Relaxed point defects in CO2 (P42/mnm)

Each is one defect in a periodic cell, named by the atoms that it adds and removes. Nearby atoms may have rearranged, and its site needn't be the most stable one. Unless it was free, the lattice is the bulk crystal's, which may come from another functional.

One interstitial H atom (C20HO40, charge -1), loosely relaxed in r2SCAN+rVV10:
61
Lattice="-8.385 0 4.6043 0 8.385 -4.6043 -4.1925 0 -9.2087" pbc="T T T"
O -5.171 3.368 -9.213
C -4.278 4.115 -9.163
O -9.217 7.39 -9.221
O -5.066 7.496 -9.167
C -8.469 8.283 -9.184
C -4.258 8.339 -9.212
C -8.411 4.164 -9.142
O -3.397 4.882 -9.108
O -7.588 4.991 -9.123
O -3.021 2.782 -6.973
O -7.217 2.943 -6.885
O -9.62 5.365 -6.858
O -5.472 5.493 -6.887
C -6.302 6.313 -6.873
O -7.129 7.136 -6.854
C -6.398 2.11 -6.801
C -10.447 6.188 -6.752
C -1.945 6.433 -6.758
O -2.789 7.241 -6.789
O -9.74 1.179 -6.72
O -5.583 1.286 -6.705
C -10.596 1.974 -6.663
O -11.406 2.815 -6.704
O -11.264 7.007 -6.636
O -3.374 4.976 -4.755
O -5.058 3.364 -4.653
C -4.213 4.169 -4.706
O -3.454 0.798 -4.636
C -8.373 4.197 -4.575
O -7.53 5.004 -4.623
O -4.843 7.612 -4.648
O -7.701 0.778 -4.538
O -9.212 3.39 -4.523
O -9.159 7.599 -4.536
O -11.729 0.794 -4.442
O -0.769 7.576 -4.391
O -1.456 1.541 -2.652
O -6.863 6.978 -2.583
C -2.278 2.347 -2.488
C -6.056 6.15 -2.451
O -9.742 1.146 -2.354
C -10.608 1.929 -2.408
O -1.192 5.515 -2.392
C -1.987 6.37 -2.438
O -2.845 7.163 -2.408
O -5.478 1.276 -2.329
C -6.301 2.104 -2.325
O -7.123 2.931 -2.323
O -3.11 3.154 -2.333
O -5.247 5.314 -2.333
O -9.517 5.596 -2.198
C -8.349 0.053 0.03
C -4.069 0.103 -0.031
O -7.534 0.888 -0.012
O -3.314 0.991 -0.026
O -5.041 3.336 0.044
O -9.161 3.559 -0.049
C -8.274 4.318 -0.03
O -7.372 5.059 -0.019
H -8.463 0.058 3.136
C -8.384 0.013 4.255

One interstitial H atom (C40HO80, charge +1), loosely relaxed in r2SCAN+rVV10:
121
Lattice="4.1925 8.385 9.2087 8.385 -4.1925 9.2087 4.1925 8.385 -9.2087" pbc="T T T"
O 5.412 7.232 -7.041
O 7.555 7.563 -4.614
C 4.218 8.41 -4.63
O 5.046 9.234 -4.642
O 9.561 7.087 -2.355
O 7.107 5.45 -2.303
O 2.906 5.513 -2.347
C 6.28 6.275 -2.318
O 5.453 7.099 -2.326
O 7.106 9.634 -2.291
C 6.277 10.457 -2.3
O 7.069 13.789 -2.335
O 0.518 0.984 -0.009
O 3.324 3.369 -0.024
O 7.531 3.38 0.015
C 4.174 4.176 -0.022
C 8.367 4.191 0.017
C 12.378 4.217 0.003
O 5.011 4.984 -0.02
O 9.215 4.999 0.02
O 7.48 7.516 0.013
C 8.339 8.305 0.011
O 9.21 9.085 0.01
O 4.993 9.197 -0.001
O 7.545 11.657 0.002
C 8.344 12.508 0.003
O 9.14 13.365 0.002
O 11.252 5.491 2.201
O 11.361 9.559 2.168
C 10.542 10.394 2.218
C 10.415 14.772 2.219
O 7.123 1.279 2.339
C 2.212 2.075 2.329
C 6.299 2.106 2.33
C 10.477 2.05 2.342
O 5.474 2.934 2.315
O 9.666 2.891 2.321
O 2.923 5.485 2.318
O 7.097 5.456 2.306
C 6.268 6.278 2.319
C 10.401 6.291 2.303
O 5.438 7.1 2.326
O 7.105 9.638 2.309
C 6.276 10.461 2.317
O 9.726 11.225 2.267
O 3.059 1.277 2.38
O 9.568 7.101 2.371
O 7.108 13.8 2.352
O 7.533 -0.868 4.647
C 4.201 -0.009 4.621
C 8.354 -0.037 4.631
O 5.039 0.805 4.647
O 9.177 0.791 4.629
O 3.391 3.362 4.614
O 7.54 3.364 4.628
O 11.773 3.395 4.575
C 4.21 4.195 4.634
C 8.361 4.194 4.604
O 9.185 5.022 4.581
O 11.757 7.54 4.554
O 7.547 7.566 4.621
C 8.386 8.378 4.598
C 12.579 8.369 4.57
O 5.009 9.213 4.642
O 9.225 9.19 4.575
O 13.404 9.197 4.573
O 11.752 11.747 4.558
O 7.593 11.754 4.623
C 8.416 12.583 4.6
C 12.571 12.578 4.58
O 9.236 13.414 4.577
O 5.027 5.029 4.655
O 7.216 9.658 6.812
C 6.208 -2.102 6.918
C 10.476 2.158 6.852
O 5.53 2.853 6.943
O 9.645 2.979 6.864
O 7.029 5.549 6.944
O 11.31 5.477 6.888
C 10.485 6.303 6.896
O 9.657 7.128 6.903
O 13.835 7.089 6.898
O 11.336 9.665 6.865
C 14.644 10.438 6.872
C 6.381 10.467 6.865
C 10.506 10.485 6.873
O 9.675 11.306 6.887
O 13.851 11.295 6.891
O 7.066 -2.894 7.017
O 9.719 -1.314 6.956
O 7.15 1.172 7.024
C 6.337 2.015 6.981
C 6.214 6.378 6.999
O 5.395 7.214 7.052
H 8.447 -2.128 9.208
O 7.949 -0.995 9.224
C 8.621 -0.008 9.203
O 9.237 0.959 9.184
O 7.593 3.417 9.207
O 11.719 3.36 9.201
C 12.548 4.184 9.205
C 8.403 4.26 9.206
O 9.214 5.1 9.205
O 11.772 7.567 9.211
O 7.557 7.707 9.198
C 12.599 8.39 9.215
C 8.436 8.479 9.197
O 13.426 9.216 9.218
O 9.303 9.258 9.193
O 15.917 11.664 9.223
O 9.733 -1.332 11.449
C 10.499 2.135 11.539
O 9.674 2.962 11.532
O 7.027 5.547 11.477
O 11.302 5.475 11.514
C 10.48 6.305 11.505
O 9.656 7.133 11.497
O 13.833 7.092 11.535
O 11.744 3.367 13.834
C 12.57 4.193 13.835
O 9.202 5.023 13.809

N in place of one O atom (C20NO39, charge -1), loosely relaxed in r2SCAN+rVV10:
60
Lattice="-8.385 0 4.6043 0 8.385 -4.6043 -4.1925 0 -9.2087" pbc="T T T"
O -5.147 3.415 -9.219
C -4.228 4.131 -9.196
C -8.367 4.227 -9.207
O -3.33 4.879 -9.169
O -7.544 5.055 -9.183
O -9.233 7.457 -9.202
O -5.014 7.492 -9.178
C -8.45 8.32 -9.185
C -4.215 8.344 -9.202
O -3.008 2.843 -6.957
O -7.136 2.954 -6.887
O -9.599 5.412 -6.897
O -5.426 5.462 -6.886
C -6.252 6.286 -6.883
O -7.077 7.112 -6.878
O -2.866 7.166 -6.863
O -9.702 1.229 -6.79
O -5.544 1.25 -6.769
C -6.338 2.099 -6.834
O -11.365 2.867 -6.819
C -10.447 6.216 -6.825
C -2.014 6.367 -6.841
C -10.578 2.004 -6.72
O -11.288 7.017 -6.744
O -3.358 4.99 -4.669
C -12.464 0.16 -4.61
O -7.639 0.777 -4.562
O -3.42 0.813 -4.612
N -11.614 1.001 -4.597
O -5.015 3.348 -4.592
O -9.142 3.419 -4.554
C -8.313 4.236 -4.589
C -4.183 4.168 -4.632
O -7.478 5.055 -4.621
O -9.191 7.585 -4.613
O -4.921 7.587 -4.622
O -0.755 7.688 -4.625
O -1.327 1.317 -2.459
C -10.603 1.984 -2.458
O -7.074 7.113 -2.459
O -9.727 1.208 -2.392
C -2.125 2.161 -2.382
O -1.214 5.534 -2.403
C -6.242 6.303 -2.375
C -2.037 6.361 -2.417
O -2.886 7.162 -2.394
O -5.453 1.269 -2.3
C -6.274 2.099 -2.311
O -7.093 2.93 -2.323
O -2.933 3.005 -2.314
O -5.409 5.484 -2.304
O -9.571 5.545 -2.249
O -7.569 0.878 -0.07
C -8.382 0.041 -0.037
C -4.143 0.075 0.004
O -3.376 0.952 0.019
O -9.206 3.447 -0.02
O -4.997 3.4 -0.024
C -8.337 4.227 -0.004
O -7.463 5 0.007

N in place of one O atom (C20NO39, charge +1), loosely relaxed in r2SCAN+rVV10:
60
Lattice="-8.385 0 4.6043 0 8.385 -4.6043 -4.1925 0 -9.2087" pbc="T T T"
O -5.579 5.658 -11.502
C -6.46 6.414 -11.388
O -7.34 7.18 -11.285
O -4.858 3.3 -9.191
C -4.143 4.224 -9.198
O -7.659 5 -9.216
O -3.417 5.139 -9.209
O -5.065 7.758 -9.223
O -9.954 8.109 -9.211
C -12.17 8.168 -9.225
O -7.279 7.191 -7.089
O -5.311 1.219 -7.036
C -6.148 2.034 -6.999
O -5.591 5.579 -6.975
C -6.431 6.385 -7.032
C -10.454 2.159 -6.933
O -6.992 2.839 -6.947
C -2.119 6.325 -6.915
O -11.225 7.047 -6.894
O -2.96 7.135 -6.91
O -9.607 1.352 -6.844
O -2.864 2.985 -6.812
O -9.644 5.331 -6.776
C -10.44 6.183 -6.819
O -4.985 3.332 -4.653
C -4.151 0.101 -4.618
C -8.899 0.356 -4.606
N -11.184 0.582 -4.61
O -7.832 0.752 -4.604
O -3.243 0.835 -4.625
O -9.183 3.341 -4.577
C -8.374 4.188 -4.582
C -4.182 4.181 -4.63
O -7.567 5.027 -4.592
O -3.379 5.029 -4.61
O -9.174 7.559 -4.615
O -5.072 7.554 -4.601
O -0.634 7.678 -4.629
C -4.187 8.316 -4.601
O -9.6 1.336 -2.352
O -5.445 5.301 -2.391
C -6.24 6.153 -2.37
O -5.382 1.261 -2.281
C -6.222 2.071 -2.288
C -10.426 2.166 -2.268
O -7.074 2.872 -2.311
O -9.657 5.519 -2.305
O -7.026 7.019 -2.316
O -1.159 1.228 -2.235
C -1.986 2.055 -2.243
O -2.806 2.886 -2.248
C -8.348 0 0.013
O -3.299 0.691 0.016
O -7.521 0.825 0.033
O -4.992 3.231 0.025
O -9.153 3.393 -0.019
C -4.223 4.109 0.007
C -8.345 4.233 -0.007
O -7.534 5.077 0.01
O -7.104 2.957 2.207

N in place of one O atom (C40NO79, atomic moments summing to 0.7 μB), loosely relaxed in r2SCAN+rVV10:
120
Lattice="4.1925 8.385 9.2087 8.385 -4.1925 9.2087 4.1925 8.385 -9.2087" pbc="T T T"
O 5.466 7.062 -6.858
O 7.559 7.559 -4.602
O 5.006 9.2 -4.59
O 2.923 5.45 -2.287
O 7.113 5.46 -2.297
C 6.287 6.285 -2.297
O 5.461 7.11 -2.296
O 9.63 7.14 -2.321
O 7.113 9.655 -2.3
C 6.287 10.481 -2.301
O 7.124 13.856 -2.303
C 0.043 0.047 -0.001
N 0.908 0.92 0.006
O 3.386 3.374 0.033
O 7.582 3.372 -0.01
C 4.21 4.2 0.026
C 8.409 4.196 -0.008
O 5.036 5.026 0.02
O 9.239 5.019 -0.006
O 7.561 7.556 0
C 8.386 8.381 0
O 5.015 9.21 0.001
O 9.212 9.207 0
O 7.561 11.774 -0.013
C 8.385 12.601 -0.01
O 9.207 13.431 -0.007
O 2.916 1.265 2.346
O 7.111 1.264 2.294
C 2.086 2.086 2.343
C 6.286 2.091 2.298
C 10.473 2.082 2.308
O 5.462 2.918 2.3
O 9.642 2.902 2.31
O 2.921 5.457 2.307
O 7.118 5.459 2.303
O 11.257 5.455 2.342
C 6.292 6.285 2.303
C 10.442 6.291 2.332
O 5.467 7.111 2.303
O 9.626 7.127 2.321
O 11.304 9.645 2.293
O 7.111 9.66 2.292
C 6.284 10.485 2.292
C 10.479 10.471 2.294
O 9.654 11.297 2.294
O 7.113 13.84 2.302
C 10.491 14.629 2.336
O 7.553 -0.822 4.594
C 4.191 0 4.606
C 8.38 0.002 4.597
O 5.016 0.826 4.605
O 9.206 0.827 4.598
O 3.37 3.366 4.611
O 7.552 3.357 4.611
O 11.74 3.356 4.617
C 4.196 4.191 4.608
C 8.378 4.183 4.613
C 12.566 4.182 4.617
O 5.022 5.016 4.606
O 9.203 5.009 4.614
O 7.56 7.564 4.602
O 11.743 7.559 4.614
C 8.385 8.39 4.602
C 12.569 8.384 4.613
O 5.015 9.211 4.592
O 9.211 9.216 4.603
O 13.396 9.209 4.613
O 7.558 11.748 4.602
O 11.746 11.742 4.606
C 8.385 12.572 4.606
C 12.571 12.568 4.604
O 9.211 13.397 4.61
C 6.259 -2.075 6.873
O 9.654 -1.264 6.865
O 7.12 1.262 6.918
C 6.294 2.088 6.916
C 10.481 2.082 6.921
O 5.469 2.914 6.915
O 9.655 2.907 6.923
O 7.13 5.454 6.896
O 11.292 5.468 6.915
C 6.304 6.28 6.881
C 10.466 6.293 6.917
O 5.478 7.105 6.868
O 9.64 7.118 6.918
O 13.846 7.114 6.908
O 7.124 9.674 6.876
O 11.295 9.657 6.916
C 6.291 10.491 6.876
C 10.47 10.484 6.916
C 14.676 10.482 6.897
O 9.646 11.311 6.918
O 13.844 11.301 6.893
O 7.552 -0.908 9.207
C 8.389 -0.092 9.221
O 9.222 0.725 9.235
O 7.559 3.356 9.21
O 11.749 3.365 9.211
C 8.38 4.186 9.21
C 12.575 4.191 9.21
O 9.202 5.016 9.21
O 7.448 7.572 9.22
O 11.739 7.566 9.198
C 8.288 8.386 9.222
C 12.567 8.39 9.193
O 9.128 9.195 9.224
O 13.394 9.215 9.189
O 15.98 11.787 9.201
C 10.479 2.089 11.513
O 9.652 2.913 11.51
O 7.132 5.425 11.528
O 11.296 5.466 11.503
C 10.469 6.291 11.502
O 9.642 7.115 11.502
O 13.843 7.118 11.5
O 9.646 -1.28 11.562
O 11.749 3.366 13.803
C 12.574 4.192 13.803
O 9.203 5.009 13.811
O 11.271 5.479 16.069

B in place of one C atom (BC39O80, charge -1), relaxed in r2SCAN+rVV10:
120
Lattice="4.1925 8.385 9.2087 8.385 -4.1925 9.2087 4.1925 8.385 -9.2087" pbc="T T T"
O 5.485 7.072 -6.8
O 7.557 7.572 -4.615
C 4.189 8.38 -4.606
O 5.015 9.206 -4.598
O 2.914 5.447 -2.293
O 7.11 5.471 -2.31
C 6.286 6.296 -2.307
O 5.459 7.122 -2.304
O 9.631 7.152 -2.337
O 7.125 9.665 -2.301
C 6.301 10.493 -2.302
O 7.187 13.913 -2.193
B 0 0 -0.001
O 0.896 0.891 -0.001
O 3.398 3.415 0.017
O 7.623 3.411 -0.001
C 4.224 4.237 0.014
C 8.43 4.259 0.002
O 5.051 5.063 0.01
O 9.209 5.127 0.005
O 7.546 7.58 -0.001
C 4.192 8.384 0
C 8.377 8.402 -0.001
O 5.018 9.21 -0.001
O 9.199 9.23 -0.001
O 7.596 11.804 0
C 8.444 12.611 0.004
O 9.311 13.389 0.008
C 1.996 2.004 2.14
C 10.57 2.186 2.127
O 2.853 1.211 2.187
O 9.714 2.982 2.178
O 7.173 13.909 2.176
O 7.118 1.267 2.274
C 6.291 2.091 2.271
O 5.464 2.916 2.276
O 2.909 5.45 2.298
O 7.107 5.473 2.315
C 6.283 6.298 2.312
O 5.457 7.125 2.309
O 9.624 7.141 2.332
O 7.12 9.669 2.296
O 11.306 9.651 2.322
C 6.297 10.497 2.295
C 10.48 10.476 2.322
O 9.653 11.3 2.323
O 11.272 5.487 2.405
C 10.451 6.311 2.361
C 10.5 14.635 2.364
O 7.587 -0.805 4.582
C 4.187 0.015 4.585
C 8.417 0.017 4.585
O 5.013 0.841 4.581
O 9.242 0.843 4.583
O 7.563 3.348 4.583
O 3.34 3.352 4.585
O 11.749 3.362 4.611
C 4.165 4.177 4.587
C 8.388 4.174 4.588
O 4.994 5 4.584
O 9.211 5.001 4.595
O 7.558 7.574 4.613
O 11.774 7.576 4.623
C 4.195 8.388 4.605
C 8.38 8.402 4.62
C 12.603 8.399 4.62
O 5.02 9.214 4.597
O 9.206 9.228 4.625
O 13.429 9.224 4.623
O 7.527 11.732 4.625
O 11.755 11.735 4.626
C 8.352 12.558 4.624
C 12.581 12.561 4.622
O 9.181 13.38 4.626
C 6.268 -2.061 6.842
C 6.317 6.263 6.847
O 5.496 7.087 6.803
O 7.115 1.276 6.884
C 6.289 2.1 6.886
C 10.472 2.079 6.913
O 5.462 2.924 6.886
O 9.649 2.907 6.912
O 7.144 5.433 6.876
O 11.311 5.451 6.898
C 10.486 6.277 6.895
O 9.661 7.103 6.892
O 13.86 7.125 6.909
O 11.304 9.66 6.932
C 10.477 10.484 6.937
O 9.651 11.309 6.934
O 9.595 -1.335 7.032
O 7.055 9.593 7.031
O 13.914 11.364 7.02
C 6.199 10.387 7.083
C 14.771 10.571 7.067
O 7.455 -0.816 9.199
C 8.322 -0.037 9.203
O 9.171 0.77 9.207
O 7.57 3.346 9.209
O 11.752 3.367 9.209
C 8.392 4.174 9.208
O 9.222 4.995 9.209
O 7.56 7.449 9.203
O 11.716 7.51 9.197
C 8.338 8.316 9.206
C 12.544 8.337 9.193
O 9.146 9.164 9.209
O 13.37 9.158 9.19
O 15.874 11.687 9.209
O 9.58 -1.338 11.4
C 10.467 2.082 11.509
O 9.644 2.91 11.509
O 7.137 5.423 11.544
O 11.309 5.454 11.513
C 10.483 6.28 11.516
O 9.658 7.104 11.518
O 13.855 7.128 11.501
O 11.754 3.369 13.805
O 9.211 5.003 13.823
O 11.283 5.502 16.007

B in place of one C atom (BC39O80, charge +1, atomic moments summing to 1.7 μB), loosely relaxed in r2SCAN+rVV10:
120
Lattice="4.1925 8.385 9.2087 8.385 -4.1925 9.2087 4.1925 8.385 -9.2087" pbc="T T T"
O 5.413 7.155 -6.948
O 7.557 7.555 -4.601
C 4.193 8.385 -4.593
O 5.02 9.21 -4.597
O 2.927 5.471 -2.299
O 7.131 5.46 -2.294
C 6.303 6.285 -2.296
O 5.476 7.109 -2.297
O 9.702 7.071 -2.284
O 7.115 9.653 -2.295
C 6.286 10.476 -2.296
O 7.107 13.825 -2.324
B 0 0.001 -0.002
O 0.897 0.894 -0.012
O 3.382 3.371 -0.005
O 7.594 3.353 0.002
C 4.21 4.196 -0.004
C 8.437 4.159 0.001
O 5.039 5.018 -0.004
O 9.284 4.965 0.001
O 7.579 7.539 0
C 4.192 8.384 0
C 8.401 8.368 0
O 5.019 9.21 -0.001
O 9.227 9.195 0
O 7.551 11.792 0.003
C 8.357 12.635 0.003
O 9.163 13.483 0.003
O 2.929 1.292 2.315
O 7.109 1.268 2.303
C 2.106 2.121 2.323
C 6.285 2.096 2.306
C 10.456 2.064 2.345
O 5.461 2.924 2.303
O 9.638 2.897 2.341
O 11.356 5.405 2.254
O 2.925 5.466 2.295
O 7.129 5.458 2.293
C 10.531 6.234 2.27
C 6.301 6.283 2.295
O 5.473 7.108 2.296
O 9.708 7.061 2.279
O 7.114 9.649 2.295
O 11.306 9.65 2.284
C 6.284 10.472 2.297
C 10.482 10.478 2.285
O 9.657 11.306 2.285
O 7.089 13.815 2.34
C 10.433 14.713 2.274
O 7.546 -0.835 4.611
C 4.191 -0.004 4.61
C 8.372 -0.008 4.61
O 5.018 0.821 4.612
O 9.197 0.819 4.611
O 3.374 3.373 4.609
O 7.553 3.374 4.619
O 11.752 3.367 4.613
C 4.2 4.199 4.609
C 8.381 4.199 4.616
O 5.025 5.026 4.61
O 9.208 5.024 4.613
O 11.744 7.55 4.597
O 7.561 7.552 4.595
C 4.191 8.383 4.591
C 8.388 8.377 4.593
C 12.569 8.377 4.599
O 5.018 9.208 4.594
O 9.216 9.201 4.59
O 13.395 9.203 4.598
O 7.572 11.757 4.597
O 11.751 11.755 4.595
C 8.398 12.583 4.598
C 12.578 12.58 4.597
O 9.223 13.41 4.598
C 6.335 -2.139 6.931
O 9.68 -1.241 6.868
O 7.112 1.269 6.923
C 6.287 2.097 6.922
C 10.485 2.103 6.911
O 5.463 2.925 6.923
O 9.655 2.926 6.913
O 7.06 5.514 6.93
O 11.295 5.468 6.911
C 6.238 6.34 6.938
C 10.468 6.293 6.913
O 9.64 7.117 6.915
O 13.844 7.109 6.912
O 7.131 9.677 6.867
O 11.308 9.652 6.905
C 6.313 10.51 6.863
C 10.484 10.48 6.902
C 14.662 10.454 6.884
O 9.66 11.308 6.905
O 13.838 11.282 6.892
O 5.412 7.17 6.954
O 7.605 -0.91 9.204
C 8.411 -0.062 9.204
O 9.216 0.781 9.204
O 7.543 3.38 9.208
O 11.751 3.366 9.208
C 8.369 4.206 9.208
O 9.191 5.036 9.208
O 7.486 7.611 9.207
O 11.729 7.556 9.21
C 8.333 8.417 9.207
C 12.558 8.378 9.211
O 9.176 9.224 9.206
O 13.385 9.203 9.212
O 15.873 11.685 9.217
O 9.661 -1.25 11.53
C 10.483 2.099 11.504
O 9.654 2.922 11.502
O 7.066 5.503 11.49
O 11.294 5.467 11.505
C 10.467 6.291 11.504
O 9.639 7.116 11.502
O 13.842 7.104 11.507
O 11.75 3.365 13.804
O 9.212 5.02 13.808
O 11.355 5.419 16.154

B in place of one C atom (BC39O80, atomic moments summing to 0.8 μB), relaxed in r2SCAN+rVV10:
120
Lattice="4.1925 8.385 9.2087 8.385 -4.1925 9.2087 4.1925 8.385 -9.2087" pbc="T T T"
O 5.442 7.137 -6.902
O 7.559 7.561 -4.601
C 4.194 8.387 -4.594
O 5.02 9.212 -4.594
O 2.921 5.465 -2.3
O 7.126 5.459 -2.297
C 6.3 6.284 -2.298
O 5.474 7.109 -2.298
O 9.676 7.089 -2.304
O 7.117 9.659 -2.293
C 6.29 10.484 -2.294
O 7.123 13.845 -2.301
B 0.001 0.001 0
O 0.893 0.896 -0.002
O 3.384 3.381 -0.011
O 7.593 3.355 0.001
C 4.211 4.205 -0.009
C 8.435 4.163 0.001
O 5.039 5.029 -0.007
O 9.276 4.974 0
O 7.576 7.545 0
C 4.193 8.385 0
C 8.401 8.372 0
O 5.019 9.21 0
O 9.225 9.199 0
O 7.56 11.79 0.006
C 8.368 12.632 0.006
O 9.179 13.474 0.006
O 2.918 1.28 2.297
O 7.111 1.272 2.301
C 2.087 2.1 2.294
C 6.287 2.099 2.301
C 10.485 2.096 2.308
O 5.462 2.926 2.3
O 9.659 2.921 2.313
O 11.33 5.435 2.305
O 2.921 5.46 2.294
O 7.125 5.458 2.294
C 6.298 6.282 2.295
C 10.505 6.262 2.304
O 5.472 7.107 2.296
O 9.681 7.089 2.303
O 7.117 9.655 2.297
O 11.307 9.653 2.29
C 6.291 10.479 2.299
C 10.483 10.479 2.291
O 9.658 11.306 2.291
O 7.114 13.844 2.311
C 10.461 14.697 2.306
O 7.557 -0.827 4.604
C 4.192 0.002 4.607
C 8.383 -0.002 4.605
O 5.018 0.827 4.608
O 9.208 0.824 4.606
O 3.366 3.368 4.604
O 7.557 3.368 4.611
O 11.753 3.368 4.615
C 4.191 4.194 4.604
C 8.383 4.194 4.61
O 5.017 5.02 4.603
O 9.209 5.019 4.611
O 7.561 7.558 4.598
O 11.753 7.557 4.605
C 4.191 8.383 4.594
C 8.387 8.383 4.599
C 12.578 8.383 4.605
O 5.017 9.208 4.593
O 9.213 9.209 4.598
O 13.404 9.209 4.604
O 11.752 11.749 4.601
O 7.562 11.752 4.604
C 8.387 12.578 4.604
C 12.578 12.575 4.601
O 9.213 13.404 4.605
C 6.31 -2.121 6.902
O 9.657 -1.268 6.898
O 7.111 1.27 6.917
C 6.287 2.097 6.918
C 10.479 2.098 6.91
O 5.462 2.924 6.918
O 9.652 2.922 6.912
O 7.089 5.488 6.907
O 11.298 5.47 6.913
C 6.265 6.315 6.905
C 10.472 6.295 6.913
O 5.44 7.142 6.905
O 9.645 7.12 6.914
O 13.849 7.116 6.914
O 7.112 9.655 6.897
O 11.308 9.652 6.909
C 6.286 10.48 6.902
C 10.484 10.479 6.908
C 14.682 10.477 6.914
O 9.659 11.305 6.908
O 13.851 11.298 6.911
O 7.591 -0.898 9.203
C 8.402 -0.056 9.202
O 9.209 0.786 9.202
O 7.545 3.377 9.208
O 11.751 3.368 9.208
C 8.37 4.204 9.208
O 9.194 5.032 9.208
O 11.73 7.547 9.215
O 7.496 7.604 9.209
C 8.337 8.416 9.209
C 12.558 8.371 9.217
O 9.178 9.224 9.208
O 13.385 9.195 9.219
O 15.878 11.682 9.211
O 9.646 -1.267 11.509
C 10.479 2.093 11.503
O 9.653 2.918 11.502
O 7.094 5.487 11.512
O 11.296 5.468 11.507
C 10.47 6.293 11.507
O 9.644 7.118 11.506
O 13.849 7.112 11.509
O 11.75 3.365 13.803
O 9.211 5.016 13.809
O 11.328 5.439 16.11

One interstitial H atom (C20HO40, atomic moments summing to 0.6 μB), loosely relaxed in r2SCAN+rVV10:
61
Lattice="-8.3854 0 4.6041 0 8.3854 -4.6041 -4.1927 0 -9.2082" pbc="T T T"
O -5.395 5.407 -11.458
C -6.205 6.248 -11.506
O -7.019 7.083 -11.538
H -3.964 1.76 -9.179
O -4.71 3.358 -9.215
C -4.025 4.31 -9.202
O -7.487 4.936 -9.208
O -3.339 5.247 -9.188
O -9.194 7.531 -9.213
O -5.026 7.606 -9.176
C -8.396 8.382 -9.203
O -5.421 5.423 -6.958
O -11.253 2.857 -6.882
O -2.892 2.864 -6.924
O -7.222 2.97 -6.883
O -9.672 5.496 -6.92
C -6.25 6.247 -6.933
C -10.479 6.342 -6.91
C -2.037 6.316 -6.856
O -7.077 7.069 -6.908
O -11.287 7.184 -6.888
O -5.536 1.359 -6.766
C -6.381 2.161 -6.82
O -2.831 7.172 -6.825
C -4.201 0.046 -4.589
O -12.05 0.813 -4.568
O -7.6 0.852 -4.589
O -3.376 0.872 -4.605
O -9.312 3.404 -4.592
O -5.048 3.412 -4.591
C -8.449 4.192 -4.604
C -4.191 4.205 -4.596
O -7.586 4.976 -4.617
O -3.333 4.996 -4.605
O -0.668 7.258 -4.587
O -4.999 7.476 -4.639
O -9.179 7.557 -4.594
C -8.346 8.374 -4.599
C -4.232 8.357 -4.624
O -1.273 1.364 -2.451
C -2.128 2.156 -2.386
O -5.492 1.284 -2.319
C -10.437 2.053 -2.277
C -6.316 2.111 -2.318
O -7.141 2.937 -2.317
O -2.979 2.952 -2.31
O -9.639 5.452 -2.304
O -5.437 5.455 -2.282
C -6.269 6.276 -2.313
O -7.096 7.097 -2.35
O -9.598 1.242 -2.249
C -0.566 0.063 0.009
O -7.513 0.808 -0.003
O -3.468 0.854 -0.004
O -9.208 3.385 -0.026
O -5.037 3.382 -0.001
C -8.336 4.164 -0.007
C -4.169 4.161 -0.001
O -7.462 4.934 0.015
O -5.429 1.186 2.282
C -6.244 2.022 2.297
